Relaxed structures: R-3c GaF3(01-12) on Pbca HfO2(001)

2 cells of GaF3(01-12) on 1 of HfO2(001), with [01-1-1] along [100]; the film is strained by +3.2% and −3.2% in the plane and +0.5% along its normal. The learned potential PET-MAD placed the film on the substrate, for up to three pairs of terminations. DFT then relaxed up to 6 Å on each side of the interface, with the rest of the substrate held and the rest of the film rigid, and the same atoms of each slab alone.

The interface (72 F, 24 Ga, 28 Hf and 56 O atoms), relaxed in r2SCAN+rVV10:
180
Lattice="5.037 0 0 0 9.9676 0 0 0 53.76" pbc="T T F"
O 2.62 4.955 7.17
O 4.933 9.943 7.172
O 0.306 2.807 7.434
O 2.214 7.791 7.433
Hf 3.788 3.776 8.197
Hf 3.769 8.76 8.199
Hf 0.967 1.214 8.372
Hf 1.555 6.196 8.371
O 2.897 2.089 8.78
O 4.663 7.073 8.779
O 0.092 4.8 9.496
O 2.43 9.782 9.498
O 2.598 4.78 9.675
O 4.961 9.766 9.676
O 0.425 2.192 10.134
O 2.095 7.175 10.133
Hf 3.688 1.139 10.648
Hf 3.872 6.123 10.646
Hf 1.298 3.841 11.031
Hf 1.223 8.825 11.031
O 3.108 2.874 11.527
O 4.449 7.86 11.526
O 2.475 0.21 12.077
O 0.046 5.194 12.076
O 4.986 0.265 12.246
O 2.572 5.249 12.246
O 0.662 2.902 12.827
O 1.856 7.885 12.827
Hf 3.807 3.836 13.289
Hf 3.749 8.819 13.289
Hf 1.288 1.148 13.655
Hf 1.23 6.132 13.655
O 3.181 2.082 14.117
O 4.375 7.066 14.117
O 2.506 4.749 14.714
O 0.012 9.733 14.714
O 5.025 4.749 14.836
O 2.531 9.733 14.836
O 0.662 2.082 15.434
O 1.856 7.066 15.434
Hf 3.807 1.148 15.896
Hf 3.749 6.132 15.896
Hf 1.288 3.836 16.261
Hf 1.23 8.819 16.261
O 3.181 2.902 16.723
O 4.375 7.885 16.723
O 2.506 0.234 17.321
O 0.012 5.218 17.321
O 5.025 0.234 17.443
O 2.531 5.218 17.443
O 0.662 2.902 18.04
O 1.856 7.885 18.04
Hf 3.807 3.836 18.503
Hf 3.749 8.819 18.503
Hf 1.288 1.148 18.868
Hf 1.23 6.132 18.868
O 3.181 2.082 19.33
O 4.375 7.066 19.33
O 2.482 4.734 19.92
O 0.049 9.695 19.906
O 4.998 4.782 20.128
O 2.559 9.743 20.064
O 0.629 2.111 20.6
O 1.908 7.066 20.644
Hf 3.818 1.174 21.095
Hf 3.732 6.131 21.166
Hf 1.221 3.846 21.519
Hf 1.291 8.807 21.471
O 3.054 2.87 21.923
O 4.532 7.787 22.064
O 0.043 0.211 22.463
O 2.551 0.186 22.57
O 2.466 5.193 22.624
O 5.001 5.249 22.753
O 0.442 2.824 23.178
O 2.045 7.811 23.311
Hf 3.622 3.739 23.776
Hf 3.924 8.916 23.753
Hf 1.267 1.167 23.951
Hf 1.228 6.221 24.088
O 2.896 2.145 24.507
O 5.036 0.051 24.921
O 4.706 7.371 24.924
O 2.413 4.914 25.133
F 2.477 9.588 25.24
F 4.877 3.702 25.491
F 1.601 6.812 26.422
F 1.371 1.739 26.528
F 3.949 1.244 26.824
F 4.171 5.943 26.901
Ga 4.945 7.654 26.851
Ga 2.496 5.141 27.014
Ga 2.445 0.216 27.079
Ga 4.947 2.783 27.163
F 0.89 9.202 27.332
F 3.421 8.595 27.376
F 3.338 3.578 27.622
F 0.948 4.268 27.625
F 2.502 0.818 28.838
F 2.541 5.847 28.804
F 0.147 7.218 28.756
F 0.13 2.094 28.88
F 4.336 4.328 30.133
F 4.33 9.324 30.125
F 1.826 3.667 30.181
F 1.828 8.65 30.166
Ga 2.76 0.258 30.621
Ga 0.246 2.76 30.625
Ga 2.758 5.255 30.584
Ga 0.241 7.735 30.564
F 3.697 1.845 31.044
F 3.697 6.829 31.044
F 1.189 1.181 31.067
F 1.189 6.165 31.067
F 0.388 3.377 32.371
F 2.953 4.622 32.368
F 0.388 8.361 32.371
F 2.953 9.606 32.368
F 4.686 1.171 33.685
F 2.155 1.833 33.658
F 4.686 6.154 33.685
F 2.155 6.817 33.658
Ga 3.108 0.263 34.142
Ga 0.589 2.752 34.143
Ga 3.108 5.247 34.142
Ga 0.589 7.736 34.143
F 4.058 3.673 34.617
F 1.53 4.337 34.594
F 4.058 8.657 34.617
F 1.53 9.321 34.594
F 3.257 0.885 35.921
F 0.785 2.13 35.918
F 3.257 5.869 35.921
F 0.785 7.114 35.918
F 2.518 3.662 37.235
F 5.024 4.325 37.208
F 2.518 8.646 37.235
F 5.024 9.309 37.208
Ga 3.458 0.26 37.693
Ga 0.94 2.755 37.692
Ga 3.458 5.244 37.693
Ga 0.94 7.739 37.692
F 4.399 1.845 38.145
F 4.399 6.829 38.145
F 1.89 1.181 38.167
F 1.89 6.165 38.167
F 1.089 3.377 39.471
F 3.654 4.622 39.469
F 1.089 8.361 39.471
F 3.654 9.606 39.469
F 0.35 1.171 40.785
F 2.856 1.833 40.758
F 0.35 6.154 40.785
F 2.856 6.817 40.758
Ga 3.804 0.255 41.204
Ga 3.804 5.239 41.204
Ga 1.289 2.74 41.283
Ga 1.289 7.724 41.283
F 4.755 3.683 41.717
F 2.242 4.319 41.704
F 4.755 8.666 41.717
F 2.242 9.303 41.704
F 3.953 0.958 42.934
F 3.953 5.942 42.934
F 1.451 2.167 43.094
F 1.451 7.151 43.094
F 3.205 3.636 44.353
F 0.596 4.262 44.389
F 3.205 8.62 44.353
F 0.596 9.246 44.389
Ga 4.099 0.249 44.623
Ga 4.099 5.233 44.623
Ga 1.615 2.7 44.968
Ga 1.615 7.684 44.968
F 2.599 1.06 45.281
F 0.043 1.649 45.322
F 2.599 6.044 45.281
F 0.043 6.632 45.322
F 1.771 3.328 46.588
F 1.771 8.312 46.588

The strained slab of R-3c GaF3(01-12) alone (72 F and 24 Ga atoms), relaxed in r2SCAN+rVV10:
96
Lattice="5.037 0 0 0 9.9676 0 0 0 34.56" pbc="T T F"
F 2.265 4.661 6.628
F 2.274 9.653 6.632
F 4.002 1.363 7.883
F 1.45 1.944 7.936
F 3.999 6.351 7.887
F 1.455 6.94 7.946
Ga 2.428 5.294 8.248
Ga 2.432 0.309 8.255
Ga 4.981 2.761 8.582
Ga 4.98 7.746 8.587
F 3.445 3.731 8.816
F 0.831 4.359 8.849
F 3.44 8.709 8.829
F 0.832 9.345 8.851
F 2.6 0.856 10.123
F 2.6 5.823 10.119
F 0.091 2.059 10.274
F 0.093 7.043 10.279
F 1.81 3.671 11.513
F 4.333 4.316 11.502
F 1.811 8.654 11.516
F 4.335 9.302 11.506
Ga 2.76 0.27 11.931
Ga 2.76 5.253 11.931
Ga 0.246 2.756 12.008
Ga 0.246 7.74 12.01
F 1.19 1.177 12.444
F 3.699 1.841 12.422
F 1.19 6.161 12.444
F 3.699 6.825 12.422
F 0.389 3.373 13.748
F 2.954 4.618 13.746
F 0.389 8.357 13.748
F 2.954 9.602 13.746
F 2.157 1.829 15.036
F 2.157 6.813 15.036
F 4.687 1.166 15.062
F 4.687 6.15 15.062
Ga 3.109 0.259 15.52
Ga 0.59 2.748 15.52
Ga 3.109 5.243 15.52
Ga 0.59 7.732 15.52
F 4.06 3.669 15.994
F 1.531 4.333 15.972
F 4.06 8.653 15.994
F 1.531 9.316 15.972
F 3.259 0.881 17.299
F 0.786 2.126 17.296
F 3.259 5.865 17.299
F 0.786 7.11 17.296
F 2.52 3.658 18.612
F 5.026 4.321 18.586
F 2.52 8.642 18.612
F 5.026 9.305 18.586
Ga 3.459 0.256 19.07
Ga 0.942 2.751 19.07
Ga 3.459 5.24 19.07
Ga 0.942 7.735 19.07
F 1.892 1.177 19.544
F 4.4 1.841 19.522
F 1.892 6.161 19.544
F 4.4 6.825 19.522
F 1.091 3.373 20.849
F 3.656 4.618 20.846
F 1.091 8.357 20.849
F 3.656 9.602 20.846
F 2.858 1.829 22.136
F 2.858 6.813 22.136
F 0.352 1.166 22.163
F 0.352 6.15 22.163
Ga 3.805 0.251 22.581
Ga 3.805 5.235 22.581
Ga 1.291 2.736 22.66
Ga 1.291 7.72 22.66
F 4.757 3.678 23.094
F 2.244 4.315 23.081
F 4.757 8.662 23.094
F 2.244 9.299 23.081
F 3.954 0.954 24.311
F 3.954 5.938 24.311
F 1.452 2.163 24.472
F 1.452 7.147 24.472
F 3.207 3.632 25.73
F 3.207 8.616 25.73
F 0.597 4.258 25.767
F 0.597 9.242 25.767
Ga 4.1 0.245 26.001
Ga 4.1 5.229 26.001
Ga 1.616 2.696 26.345
Ga 1.616 7.68 26.345
F 2.6 1.056 26.658
F 0.045 1.644 26.699
F 2.6 6.04 26.658
F 0.045 6.628 26.699
F 1.773 3.324 27.965
F 1.773 8.308 27.965
